Relaxed crystal structures

NbWB3 (Cmcm), relaxed in r2SCAN:
{"group": "Cmcm", "cell": {"a": 3.247, "b": 19.192, "c": 3.101}, "sites": [["Nb", "4c", 0, 0.0713, 0.25], ["W", "4c", 0, 0.7976, 0.25], ["B", "4c", 0, 0.3819, 0.25], ["B", "4c", 0, 0.4768, 0.25], ["B", "4c", 0, 0.6701, 0.25]]}

W2SiB2 (Cmmm), relaxed in r2SCAN:
{"group": "Cmmm", "cell": {"a": 3.053, "b": 11.157, "c": 3.13}, "sites": [["Si", "2a", 0, 0, 0], ["W", "4j", 0, 0.3634, 0.5], ["B", "4i", 0, 0.2057, 0]]}

W2SiB2 (P4/mbm), relaxed in r2SCAN:
{"group": "P4/mbm", "cell": {"a": 5.747, "c": 3.172}, "sites": [["W", "4g", 0.1811, 0.6811, 0], ["Si", "2b", 0, 0, 0.5], ["B", "4h", 0.389, 0.889, 0.5]]}
